Relaxed point defects in LaMgPd (P-62m)

Each is one defect in a periodic cell, named by the atoms that it adds and removes. Nearby atoms may have rearranged, and its site needn't be the most stable one. Unless it was free, the lattice is the bulk crystal's, which may come from another functional.

One interstitial H atom (HLa6Mg6Pd6), relaxed in r2SCAN with the lattice free:
19
Lattice="-3.8615 -6.7195 0 -7.75 0.0156 0 0 0 -8.327" pbc="T T T"
La -5.482 -3.912 -8.326
La -9.324 -2.816 -8.326
H -6.826 -1.584 -8.326
Pd -7.742 0.003 -8.326
La -4.51 -0.037 -8.326
Mg -10.704 -5.143 -6.246
Pd -7.731 -4.483 -6.246
Pd -3.863 -2.249 -6.246
Mg -6.831 -1.575 -6.173
Mg -1.805 -0.005 -6.246
La -8.355 -6.694 -4.163
Pd -3.862 -6.717 -4.163
La -5.48 -3.914 -4.163
La -1.636 -2.815 -4.163
Mg -6.831 -1.575 -2.152
Mg -10.704 -5.143 -2.079
Pd -7.731 -4.483 -2.079
Pd -3.863 -2.249 -2.079
Mg -1.805 -0.005 -2.079
